Relaxed surfaces of Th5InTe4 (P2/m)

Miller indices refer to the conventional cell with roughly a = 5.5 Å, b = 3.8 Å, c = 27.4 Å, beta = 92.7°. A slab's termination, or an adsorbate's site, needn't be the most stable one. Unless it was free, the lattice is the bulk crystal's, which may come from another functional.

A (001) slab with C added as an adsorbate (CIn4Te16Th20), relaxed in r2SCAN+rVV10 with the first 32 atoms held:
41
Lattice="3.8094 5.4652 0 -3.8094 5.4652 0 0 0 40.2879" pbc="T T F"
Te -1.905 4.731 6.501
Te 1.905 4.731 6.501
Th 0 2.036 6.821
Th 0 7.501 6.821
Th 0 4.543 9.255
Th 0 10.008 9.255
In -1.905 7.28 9.535
In 1.905 7.28 9.535
In -1.905 3.651 11.946
In 1.905 3.651 11.946
Th 0 0.932 12.207
Th 0 6.397 12.207
Th 0 3.436 14.834
Th 0 8.901 14.834
Te -1.905 6.177 14.921
Te 1.905 6.177 14.921
Th 0 0.709 17.589
Te -1.905 3.443 17.613
Te 1.905 3.443 17.613
Th 0 6.174 17.589
Th 0 3.442 20.326
Te -1.905 6.176 20.326
Te 1.905 6.176 20.326
Th 0 8.908 20.326
Th 0 0.712 23.043
Te -1.905 3.444 23.049
Te 1.905 3.444 23.049
Th 0 6.177 23.043
Th 0 3.446 25.774
Te -1.905 6.178 25.768
Te 1.905 6.178 25.768
Th 0 8.911 25.774
Te 1.905 3.446 28.388
Th 0 0.713 28.524
Te -1.904 3.446 28.537
Th 0 6.179 28.524
Te 1.904 6.046 31.166
Te -1.906 6.309 31.167
Th -0.09 3.445 31.335
Th 0.087 8.91 31.332
C -1.907 3.446 32.491

A (001) slab with C added as an adsorbate (CIn4Te16Th20), relaxed in r2SCAN+rVV10 with the first 32 atoms held:
41
Lattice="3.8094 5.4652 0 -3.8094 5.4652 0 0 0 40.2879" pbc="T T F"
Te -1.905 4.731 6.501
Te 1.905 4.731 6.501
Th 0 2.036 6.821
Th 0 7.501 6.821
Th 0 4.543 9.255
Th 0 10.008 9.255
In -1.905 7.28 9.535
In 1.905 7.28 9.535
In -1.905 3.651 11.946
In 1.905 3.651 11.946
Th 0 0.932 12.207
Th 0 6.397 12.207
Th 0 3.436 14.834
Th 0 8.901 14.834
Te -1.905 6.177 14.921
Te 1.905 6.177 14.921
Th 0 0.709 17.589
Te -1.905 3.443 17.613
Te 1.905 3.443 17.613
Th 0 6.174 17.589
Th 0 3.442 20.326
Te -1.905 6.176 20.326
Te 1.905 6.176 20.326
Th 0 8.908 20.326
Th 0 0.712 23.043
Te -1.905 3.444 23.049
Te 1.905 3.444 23.049
Th 0 6.177 23.043
Th 0 3.446 25.774
Te -1.905 6.178 25.768
Te 1.905 6.178 25.768
Th 0 8.911 25.774
Te 1.905 3.438 28.441
Th -0.014 0.706 28.527
Te -1.905 3.455 28.516
Th 0.014 6.172 28.527
Te -1.905 6.252 31.126
Th -0.04 3.538 31.194
Th 0.04 9.004 31.194
Te 1.905 6.182 31.276
C -1.905 4.31 32.2

A (001) slab with C added as an adsorbate (CIn4Te16Th20), relaxed in r2SCAN+rVV10 with the first 32 atoms held:
41
Lattice="3.8094 5.4652 0 -3.8094 5.4652 0 0 0 40.2879" pbc="T T F"
Te -1.905 6.179 6.478
Te 1.905 6.179 6.478
Th 0 3.446 6.732
Th 0 8.911 6.732
Th 0 0.713 9.24
Th 0 6.178 9.24
Te -1.905 3.446 9.294
Te 1.905 3.446 9.294
Th 0 3.446 12.014
Te -1.905 6.178 12.02
Te 1.905 6.178 12.02
Th 0 8.911 12.014
Th 0 0.712 14.745
Te -1.905 3.444 14.739
Te 1.905 3.444 14.739
Th 0 6.177 14.745
Th 0 3.442 17.462
Te -1.905 6.176 17.462
Te 1.905 6.176 17.462
Th 0 8.908 17.462
Th 0 0.709 20.199
Te -1.905 3.443 20.175
Te 1.905 3.443 20.175
Th 0 6.174 20.199
Te -1.905 6.177 22.867
Te 1.905 6.177 22.867
Th 0 3.436 22.954
Th 0 8.901 22.954
Th 0 0.932 25.581
Th 0 6.397 25.581
In -1.905 3.651 25.842
In 1.905 3.651 25.842
In 1.898 7.25 28.24
In -1.894 7.275 28.278
Th -0.03 4.501 28.522
Th 0.038 9.987 28.524
Te 1.906 4.8 31.071
Th -0.052 7.565 31.147
Th 0.062 2.103 31.161
Te -1.903 4.717 31.358
C 1.911 2.837 32.19
